Relaxed structures from a DFT study of interstitial O in amorphous In-Ga oxide (In:Ga = 1:1)

They can include metastable forms and reference structures, such as a clean host or a free molecule. Learned potentials proposed many of the starting structures, and made any amorphous part.

A periodic cell (Ga36In36O109, charge -2), relaxed in HSE06:
181
Lattice="13.2311 0 0 0 13.2311 0 0 0 13.2311" pbc="T T T"
Ga 0.865 3.423 0.048
O 3.184 11.773 0.037
In 3.023 0.717 0.091
O 6.686 3.83 0.132
O 6.826 6.698 0.18
In 11.158 1.12 0.392
O 9.065 5.032 0.351
In 4.828 10.616 0.447
In 10.97 4.37 0.811
O 12.579 5.566 0.831
O 4.321 8.584 0.831
O 12.797 2.541 1.002
O 1.877 4.604 0.982
O 9.289 11.841 1.145
O 4.59 5.721 1.219
Ga 0.269 9.114 1.177
O 1.82 7.61 1.255
Ga 7.546 5.166 1.373
O 6.276 11.627 1.433
O 12.273 13.076 1.517
In 5.943 2.444 1.621
O 11.881 10.062 1.626
O 1.953 0.738 1.876
O 9.748 1.359 1.982
Ga 3.398 4.616 2.034
In 5.61 7.413 2.02
In 7.907 10.356 1.98
O 1.565 10.001 2.177
O 4.003 2.911 2.271
In 0.739 6.011 2.338
Ga 3.002 8.842 2.279
O 4.211 0.08 2.54
In 2.442 11.912 2.644
O 6.918 3.961 2.684
O 12.94 7.935 2.734
O 4.008 10.445 2.69
Ga 12.117 11.577 2.651
In 0.057 1.215 2.765
O 10.671 4.058 2.785
O 7.239 6.399 2.773
Ga 11.089 8.683 2.778
O 9.317 9.115 2.758
Ga 9.316 12.919 2.785
Ga 5.964 12.736 2.908
O 6.719 1.219 3.134
O 6.61 8.998 3.195
Ga 3.217 1.544 3.266
O 2.469 5.357 3.42
O 10.404 6.933 3.385
Ga 10.125 2.424 3.505
O 7.833 11.92 3.473
O 0.444 12.178 3.531
O 4 7.855 3.583
O 10.717 12.103 3.731
O 1.548 2.175 3.991
Ga 11.071 5.367 4.02
O 12.907 5.363 4.021
In 8.493 7.643 3.994
O 11.763 1.748 4.173
Ga 6.629 4.955 4.229
O 11.816 9.753 4.213
In 5.138 9.89 4.373
O 9.118 0.734 4.521
Ga 0.061 8.573 4.477
O 8.887 3.251 4.579
O 5.5 12.024 4.649
O 4.808 5.12 4.679
Ga 3.39 6.388 4.665
Ga 7.574 1.927 4.812
O 2.649 12.347 4.796
O 4.09 1.578 4.982
O 1.519 7.202 4.978
O 7.738 6.075 5.234
O 1.204 9.796 5.211
In 10.958 0.202 5.425
Ga 1.034 11.615 5.351
In 7.56 12.1 5.538
Ga 4.171 13.027 5.54
O 6.648 3.475 5.572
Ga 1.418 2.703 5.704
Ga 0.138 6.005 5.681
O 9.247 8.725 5.723
O 10.796 4.95 5.798
O 12.306 7.657 5.814
In 10.779 10.162 5.886
In 4.652 3.384 5.994
O 3.998 9.694 6.096
O 12.65 12.27 6.051
O 6.952 0.743 6.187
O 0.201 3.961 6.325
In 8.744 4.654 6.322
O 6.811 10.217 6.256
O 3.544 6.817 6.548
In 2.304 8.548 6.491
O 9.53 11.835 6.47
O 2.721 3.539 6.735
O 1.451 1.307 6.98
In 11.511 3.311 6.967
Ga 8.039 8.983 7.022
O 11.743 1.241 7.166
O 9.487 2.961 7.315
Ga 0.051 0.174 7.408
O 1.512 11.527 7.396
O 4.426 12.89 7.355
O 0.424 6.372 7.484
In 5.259 9.42 7.641
O 11.913 9.857 7.621
Ga 12.572 7.942 7.655
O 6.715 7.985 7.774
In 6.091 0.823 8.137
O 4.674 2.5 8.055
Ga 2.829 2.047 8.185
O 8.695 5.685 8.18
O 1.039 8.879 8.153
In 0.899 4.577 8.328
Ga 3.882 6.361 8.314
Ga 9.007 11.694 8.299
O 8.862 9.815 8.442
O 5.446 5.382 8.525
Ga 0.182 10.724 8.563
O 7.338 12.329 8.606
In 3.098 11.998 8.714
O 12.098 4.18 8.834
O 7.096 2.559 8.94
O 11.304 7.598 8.946
O 3.852 8.163 8.941
Ga 8.92 2.645 8.983
O 13.044 12.552 9.028
O 2.605 5.406 9.191
In 7.14 6.579 9.29
O 4.875 10.614 9.291
O 2.608 0.642 9.435
Ga 5.774 3.778 9.391
O 10.435 11.658 9.376
O 1.725 2.944 9.466
In 10.193 5.959 9.599
In 10.642 9.514 9.565
O 9.528 1.032 9.665
In 11.424 0.09 10.074
In 1.809 8.681 10.088
O 2.03 10.874 10.149
O 9.623 3.819 10.212
O 12.793 9.738 10.176
O 5.537 0.375 10.278
In 6.378 11.733 10.432
O 8.822 7.38 10.477
Ga 4.803 9.105 10.619
Ga 1.337 1.342 10.683
O 12.7 1.633 10.685
O 6.951 4.873 10.735
In 11.791 3.539 10.837
O 6.073 7.775 10.768
O 4.8 3.213 10.879
In 2.671 4.181 10.95
Ga 8.803 0.5 11.296
O 11.233 5.548 11.35
O 1.336 7.139 11.338
Ga 5.731 1.701 11.538
O 8.137 12.044 11.501
O 3.264 8.975 11.588
O 0.465 4.345 11.69
O 10.553 10.139 11.7
O 7.626 1.811 11.796
O 3.739 5.705 11.792
O 5.677 10.343 11.785
Ga 1.867 11.419 11.948
O 1.528 13.217 11.933
O 10.46 0.002 12.021
In 8.465 3.785 11.979
Ga 12.326 9.787 11.999
In 7.73 8.028 12.078
O 2.16 2.441 12.223
In 12.876 6.399 12.175
In 5.61 5.304 12.35
O 10.57 2.905 12.59
Ga 9.284 11.099 12.68
In 2.947 7.293 12.79
O 0.577 10.47 12.81
O 12.476 8.261 13.018
O 5.022 1.347 13.194
O 8.186 9.633 13.197
